Relaxed surfaces of Y3O (P6322)

Miller indices refer to the conventional cell with roughly a = 6.1 Å, c = 5.7 Å. A slab's termination, or an adsorbate's site, needn't be the most stable one. Unless it was free, the lattice is the bulk crystal's, which may come from another functional.

A (11-21) slab (16 O and 48 Y atoms, net moment 3.4 μB), relaxed in r2SCAN:
64
Lattice="10.6313 0 0 0 13.0064 0 0 0 26.123" pbc="T T F"
Y 8.733 0.403 8.741
Y 3.4 6.987 8.786
Y 5.316 0.504 8.948
Y 1.798 0.624 8.889
Y 7.169 7.093 8.895
O 1.773 5.299 8.981
Y 0.03 6.991 8.964
O 7.055 11.884 9.001
Y 0.098 3.626 9.143
Y 5.442 10.135 9.156
Y 3.436 3.473 9.257
Y 7.08 3.547 9.329
Y 8.789 9.952 9.282
Y 1.726 10.124 9.328
O 3.594 9.05 9.441
O 3.545 1.312 10.349
O 8.854 7.816 10.364
Y 1.859 5.528 11.449
Y 8.771 5.542 11.424
Y 5.298 5.481 11.549
Y 7.197 12.032 11.475
Y 3.461 12.168 11.489
O 1.824 10.288 11.648
Y 10.6 11.982 11.59
O 7.091 3.753 11.668
Y 5.304 2.116 11.842
Y 3.499 8.475 11.79
Y 10.624 8.592 11.849
Y 8.806 2.009 11.897
Y 1.872 2.064 12.022
Y 7.218 8.565 12.023
O 3.561 6.34 13.058
O 8.877 12.8 13.065
Y 7.187 4.071 14.101
Y 1.902 10.575 14.1
Y 3.49 4.125 14.226
Y 10.619 4.018 14.281
Y 5.308 10.548 14.274
Y 8.814 10.666 14.333
O 1.775 2.381 14.455
Y 5.285 7.158 14.533
O 7.14 8.853 14.475
Y 10.613 0.653 14.574
Y 8.776 6.972 14.634
Y 1.881 7.108 14.648
Y 3.456 0.592 14.699
Y 7.174 0.606 14.674
O 8.86 4.822 15.774
O 3.539 11.324 15.759
O 8.91 10.09 16.682
Y 1.765 2.587 16.794
Y 7.042 9.017 16.795
Y 3.473 9.189 16.841
Y 8.752 2.661 16.866
Y 5.414 2.509 16.98
Y 0.127 9.005 16.967
O 7.089 0.835 17.142
O 1.739 7.256 17.122
Y 7.114 5.51 17.234
Y 0 5.63 17.175
Y 1.853 12.048 17.228
Y 5.345 12.15 17.159
Y 8.716 12.154 17.337
Y 3.417 5.731 17.382

A (0001) slab (4 O and 12 Y atoms, net moment 3.4 μB), relaxed in r2SCAN with the first 8 atoms held:
16
Lattice="6.138 0 0 -3.069 5.3156 0 0 0 25.3333" pbc="T T F"
Y 1.072 1.863 10.516
Y -1.992 3.456 10.516
Y 0.92 5.313 10.516
O 3.069 1.772 11.95
Y -1.072 1.863 13.384
Y 1.992 3.456 13.384
Y -0.92 5.313 13.384
O 0 3.544 14.817
Y -0.985 1.836 7.648
Y 1.971 3.545 7.648
Y -0.986 5.25 7.648
O 0 3.544 9.126
Y 3.951 0.029 16.294
Y 1.118 1.88 16.294
Y 4.138 3.407 16.294
O 3.069 1.772 17.195

A (10-10) slab (8 O and 24 Y atoms), relaxed in r2SCAN:
32
Lattice="6.138 0 0 0 11.467 0 0 0 24.3378" pbc="T T F"
Y 4.445 3.019 7.605
Y 1.693 5.581 7.605
Y 4.445 8.753 7.605
Y 1.693 11.315 7.605
O 0 4.3 8.071
O 0 10.034 8.071
Y 5.094 0.104 9.513
Y 1.044 2.762 9.513
Y 5.094 5.838 9.513
Y 1.044 8.496 9.513
O 0 1.433 11.326
O 0 7.167 11.326
Y 4.186 2.878 11.362
Y 1.952 5.722 11.362
Y 4.186 8.611 11.362
Y 1.952 11.456 11.362
Y 5.026 0.009 12.978
Y 1.112 2.857 12.978
O 3.069 4.3 13.016
Y 5.026 5.743 12.978
Y 1.112 8.591 12.978
O 3.069 10.034 13.016
Y 4.1 2.966 14.836
Y 2.038 5.635 14.836
Y 4.1 8.699 14.836
Y 2.038 11.368 14.836
O 3.069 1.433 16.255
O 3.069 7.167 16.255
Y 4.768 0.142 16.734
Y 1.37 2.724 16.734
Y 4.768 5.876 16.734
Y 1.37 8.458 16.734

A (11-20) slab (16 O and 48 Y atoms), relaxed in r2SCAN:
64
Lattice="10.6313 0 0 0 11.467 0 0 0 27.576" pbc="T T F"
Y 10.557 2.804 8.501
Y 10.557 8.538 8.501
Y 3.616 2.758 8.702
Y 3.616 8.492 8.702
Y 7.099 2.993 8.754
Y 7.099 8.727 8.754
O 1.72 3.583 9.295
O 1.72 9.316 9.295
Y 1.835 5.732 9.717
Y 8.833 5.717 9.742
Y 1.835 11.465 9.717
Y 8.833 11.451 9.742
Y 5.33 0.031 9.871
Y 5.33 5.765 9.871
O 3.488 1.522 10.644
O 3.488 7.255 10.644
O 7.099 4.331 10.707
O 7.099 10.064 10.707
Y 5.315 2.936 11.642
Y 5.315 8.67 11.642
Y 8.787 2.875 11.743
Y 1.818 3.054 11.678
Y 8.787 8.608 11.743
Y 1.818 8.787 11.678
Y 7.192 0.025 12.743
Y 3.434 0.115 12.717
Y 3.434 5.849 12.717
Y 7.192 5.759 12.743
Y 10.624 0.094 12.9
Y 10.624 5.828 12.9
O 8.862 1.502 13.791
O 1.775 4.38 13.766
O 8.862 7.235 13.791
O 1.775 10.114 13.766
Y 10.623 2.955 14.693
Y 10.623 8.688 14.693
Y 3.44 2.943 14.828
Y 3.44 8.677 14.828
Y 7.209 2.987 14.859
Y 7.209 8.72 14.859
Y 1.85 0.035 15.821
Y 1.85 5.768 15.821
Y 8.821 0.194 15.906
Y 8.821 5.928 15.906
Y 5.319 0.05 15.953
Y 5.319 5.784 15.953
O 3.548 1.5 16.846
O 3.548 7.233 16.846
O 7.123 4.383 16.966
O 7.123 10.116 16.966
Y 5.303 2.876 17.718
Y 5.303 8.61 17.718
Y 1.795 2.87 17.809
Y 8.783 2.861 17.848
Y 1.795 8.604 17.809
Y 8.783 8.594 17.848
O 8.906 0.709 18.298
O 8.906 6.442 18.298
Y 3.528 0.169 18.818
Y 3.528 5.903 18.818
Y 7.009 5.625 18.882
Y 7.009 11.359 18.882
Y 0.095 5.687 19.055
Y 0.095 11.421 19.055

A (11-21) slab (16 O and 48 Y atoms), relaxed in r2SCAN with the first 32 atoms held:
64
Lattice="10.6313 0 0 0 13.0064 0 0 0 25.0431" pbc="T T F"
O 3.544 6.319 10.356
O 8.859 12.822 10.356
Y 3.456 4.115 11.436
Y 7.178 4.113 11.44
Y 1.863 10.616 11.44
Y 8.772 10.618 11.436
Y 10.628 4.041 11.574
Y 5.313 10.544 11.574
O 1.772 2.343 11.709
O 7.088 8.846 11.709
Y 10.628 0.645 11.843
Y 5.313 7.148 11.843
Y 3.456 0.571 11.982
Y 7.178 0.573 11.977
Y 1.863 7.076 11.977
Y 8.772 7.074 11.982
O 8.859 4.87 13.062
O 3.544 11.374 13.062
Y 1.863 2.664 14.146
Y 8.772 2.667 14.141
Y 3.456 9.17 14.141
Y 7.178 9.168 14.146
Y 5.313 2.593 14.28
Y 10.628 9.096 14.28
O 7.088 0.895 14.414
O 1.772 7.398 14.414
Y 10.628 5.7 14.549
Y 5.313 12.203 14.549
Y 3.456 5.625 14.687
Y 7.178 5.628 14.683
Y 1.863 12.131 14.683
Y 8.772 12.129 14.687
Y 1.877 5.638 8.848
Y 7.193 12.141 8.848
Y 5.35 5.549 8.928
Y 8.763 5.574 8.895
Y 0.034 12.053 8.928
Y 3.448 12.077 8.895
O 7.099 3.898 9.018
O 1.784 10.401 9.018
Y 5.441 2.162 9.165
Y 0.125 8.665 9.165
Y 8.767 2.033 9.274
Y 1.71 2.138 9.332
Y 3.451 8.536 9.274
Y 7.026 8.641 9.332
O 3.597 1.142 9.599
O 8.913 7.645 9.599
O 3.566 3.397 15.763
O 8.882 9.9 15.763
Y 7.082 1.117 16.77
Y 3.458 1.212 16.832
Y 1.766 7.62 16.77
Y 8.773 7.715 16.832
Y 0.106 1.073 16.936
Y 5.422 7.577 16.936
O 7.038 5.815 17.124
O 1.723 12.318 17.124
Y 1.823 4.074 17.246
Y 5.326 4.17 17.2
Y 7.138 10.578 17.246
Y 0.01 10.673 17.2
Y 8.739 4.235 17.347
Y 3.423 10.738 17.347

A (11-22) slab (20 O and 60 Y atoms), relaxed in r2SCAN:
80
Lattice="10.6313 0 0 0 16.7986 0 0 0 24.5193" pbc="T T F"
Y 3.611 2.787 7.589
Y 3.611 11.186 7.589
Y 0.285 3.699 7.705
Y 0.285 12.099 7.705
Y 7.096 3.348 7.956
O 1.533 5.506 8.049
Y 7.096 11.747 7.956
O 1.533 13.905 8.049
Y 3.349 6.96 8.226
Y 3.349 15.359 8.226
O 3.564 0.783 8.419
Y 7.18 6.929 8.433
O 3.564 9.182 8.419
Y 7.18 15.329 8.433
Y 10.563 6.962 8.572
Y 10.563 15.361 8.572
Y 1.856 1.204 9.942
Y 5.334 1.193 9.869
Y 8.772 1.208 9.9
Y 1.856 9.604 9.942
Y 5.334 9.592 9.869
Y 8.772 9.607 9.9
O 8.833 7.147 10.131
O 8.833 15.546 10.131
O 7.081 2.899 10.185
O 7.081 11.299 10.185
Y 1.902 4.704 10.413
Y 8.798 4.688 10.438
Y 1.902 13.103 10.413
Y 8.798 13.088 10.438
Y 5.286 4.597 10.508
Y 5.286 12.997 10.508
Y 3.453 7.291 11.927
Y 7.191 7.26 11.895
Y 10.624 7.456 11.874
Y 3.453 15.69 11.927
Y 7.191 15.659 11.895
Y 10.624 15.856 11.874
O 1.79 0.693 12.26
O 3.535 4.892 12.26
O 1.79 9.092 12.26
O 3.535 13.292 12.26
Y 10.624 2.328 12.645
Y 3.453 2.494 12.592
Y 7.191 2.525 12.624
Y 10.624 10.727 12.645
Y 3.453 10.893 12.592
Y 7.191 10.924 12.624
Y 5.286 5.187 14.011
Y 5.286 13.586 14.011
Y 1.902 5.081 14.106
Y 8.798 5.096 14.081
Y 1.902 13.48 14.106
Y 8.798 13.496 14.081
O 7.081 6.885 14.334
O 7.081 15.284 14.334
O 8.833 2.638 14.388
O 8.833 11.037 14.388
Y 1.856 0.181 14.578
Y 8.772 0.177 14.619
Y 1.856 8.58 14.578
Y 8.772 8.577 14.619
Y 5.334 0.192 14.65
Y 5.334 8.591 14.65
Y 10.563 2.823 15.948
Y 10.563 11.222 15.948
O 3.564 0.603 16.1
Y 7.18 2.855 16.086
O 3.564 9.002 16.1
Y 7.18 11.254 16.086
Y 3.349 2.824 16.294
Y 3.349 11.224 16.294
O 1.533 4.279 16.47
O 1.533 12.678 16.47
Y 7.096 6.437 16.564
Y 7.096 14.836 16.564
Y 0.285 6.085 16.814
Y 0.285 14.484 16.814
Y 3.611 6.998 16.931
Y 3.611 15.397 16.931

A (0001) slab (8 O and 24 Y atoms, net moment 8.7 μB), relaxed in r2SCAN:
32
Lattice="6.138 0 0 0 10.6313 0 0 0 26.767" pbc="T T F"
O 6.12 7.086 8.109
Y 5.225 5.34 8.984
Y 1.919 7.187 9.04
Y 5.058 8.743 8.978
Y 5.178 1.838 9.065
Y 1.99 3.531 9.126
Y 2.101 10.589 9.128
O 6.13 3.512 10.571
O 3.072 8.889 10.573
Y 0.905 5.311 11.934
Y 4.123 7.173 11.918
Y 1.06 8.784 11.944
Y 1.079 1.857 11.959
Y 4.158 3.442 11.95
Y 4.008 10.623 11.953
O 3.081 1.767 13.388
O 6.126 7.083 13.379
Y 5.084 1.857 14.849
Y 2.009 3.469 14.823
Y 5.199 5.308 14.814
Y 1.99 7.173 14.808
Y 5.049 8.758 14.817
Y 2.164 10.627 14.833
O 6.135 3.573 16.194
O 3.077 8.828 16.196
Y 0.968 5.273 17.639
Y 1.079 8.847 17.641
Y 1.15 1.872 17.727
Y 4.029 7.154 17.702
Y 3.982 0.024 17.783
Y 4.149 3.427 17.789
O 3.087 1.77 18.658

A (10-11) slab (12 O and 36 Y atoms, net moment 0.1 μB), relaxed in r2SCAN:
48
Lattice="6.138 0 0 0 15.637 0 0 0 26.9943" pbc="T T F"
Y 3.933 1.544 7.619
O 2.786 15.43 8.189
Y 5.17 5.336 8.257
Y 2.445 13.252 8.295
Y 0.984 0.727 9.142
Y 4.066 8.978 9.09
O 5.289 7.207 9.29
Y 2.181 4.108 9.536
Y 5.376 12.135 9.799
Y 1.097 7.61 10.195
Y 4.144 15.331 10.333
Y 5.064 2.917 10.856
Y 2.053 10.827 11.049
O 3.161 8.625 11.124
O 0.015 0.721 11.251
Y 4.078 6.274 11.314
Y 1.012 14.118 11.656
O 3.113 4.042 11.782
O 0.127 11.883 12
Y 2.012 1.881 12.12
Y 5.147 9.759 12.287
Y 1.156 5.072 12.801
Y 4.232 12.844 13.028
Y 5.231 0.569 13.472
Y 2.243 8.405 13.488
Y 4.205 3.985 13.964
Y 1.163 11.791 14.21
Y 5.126 7.066 14.719
Y 2.011 14.961 14.862
O 0.079 4.931 15.035
O 3.115 12.781 15.215
Y 1.002 2.711 15.347
O 0.005 0.5 15.697
Y 4.08 10.55 15.668
Y 2.043 5.99 15.936
O 3.154 8.219 15.859
Y 5.069 13.906 16.143
Y 4.165 1.505 16.699
Y 1.076 9.22 16.769
Y 5.34 4.725 17.217
Y 2.154 12.703 17.443
O 5.27 9.607 17.685
Y 1.023 0.399 17.806
Y 4 7.885 17.921
Y 2.364 3.5 18.691
O 2.839 1.354 18.784
Y 5.112 11.455 18.764
Y 3.957 15.203 19.359

A (10-12) slab (20 O and 60 Y atoms), relaxed in r2SCAN:
80
Lattice="6.138 0 0 0 24.1576 0 0 0 27.1603" pbc="T T F"
Y 5.291 1.849 7.698
Y 5.291 13.928 7.698
Y 4.32 7.797 7.788
Y 4.32 19.875 7.788
O 5.933 3.79 8.409
Y 0.836 5.832 8.398
O 5.933 15.869 8.409
Y 0.836 17.91 8.398
Y 2.236 12.014 8.565
Y 2.236 24.093 8.565
O 5.998 8.266 9.086
O 5.998 20.345 9.086
Y 4.065 4.485 9.521
Y 5.094 10.558 9.471
Y 4.065 16.564 9.521
Y 5.094 22.636 9.471
Y 1.914 8.931 9.979
Y 1.914 21.01 9.979
Y 1.087 3.007 10.218
Y 1.087 15.086 10.218
O 3.089 11.251 10.584
O 3.089 23.33 10.584
Y 4.018 1.371 11.057
Y 5.203 7.397 11.078
Y 4.018 13.45 11.057
Y 5.203 19.476 11.078
O 3.033 3.639 11.521
O 3.033 15.718 11.521
Y 1.093 11.762 11.884
Y 1.093 23.84 11.884
Y 1.96 5.786 11.954
Y 1.96 17.865 11.954
Y 4.134 10.4 12.658
Y 4.134 22.479 12.658
Y 5.053 4.391 12.755
Y 5.053 16.47 12.755
O 0 6.535 13.188
O 0 18.614 13.188
Y 2.145 2.72 13.594
Y 0.938 8.753 13.578
Y 2.145 14.799 13.594
Y 0.938 20.832 13.578
O 0.023 10.967 13.976
O 0.023 23.046 13.976
Y 5.071 1.051 14.379
Y 5.071 13.129 14.379
Y 4.128 7.154 14.522
Y 4.128 19.233 14.522
Y 1.976 11.736 15.214
Y 1.976 23.815 15.214
Y 1.104 5.745 15.278
Y 1.104 17.824 15.278
O 3.06 1.806 15.636
O 3.06 13.884 15.636
Y 4.042 4.062 16.12
Y 5.213 10.114 16.08
Y 4.042 16.141 16.12
Y 5.213 22.193 16.08
O 3.094 6.28 16.583
O 3.094 18.359 16.583
Y 1.095 2.443 16.954
Y 1.095 14.522 16.954
Y 1.932 8.552 17.164
Y 1.932 20.631 17.164
Y 4.082 0.978 17.642
Y 4.082 13.057 17.642
Y 5.104 7.019 17.717
Y 5.104 19.098 17.717
O 5.996 9.241 18.084
O 5.996 21.32 18.084
Y 2.224 5.465 18.577
Y 2.224 17.543 18.577
O 5.958 1.635 18.768
Y 0.824 11.682 18.761
O 5.958 13.713 18.768
Y 0.824 23.761 18.761
Y 4.286 9.792 19.349
Y 4.286 21.871 19.349
Y 5.311 3.592 19.452
Y 5.311 15.671 19.452
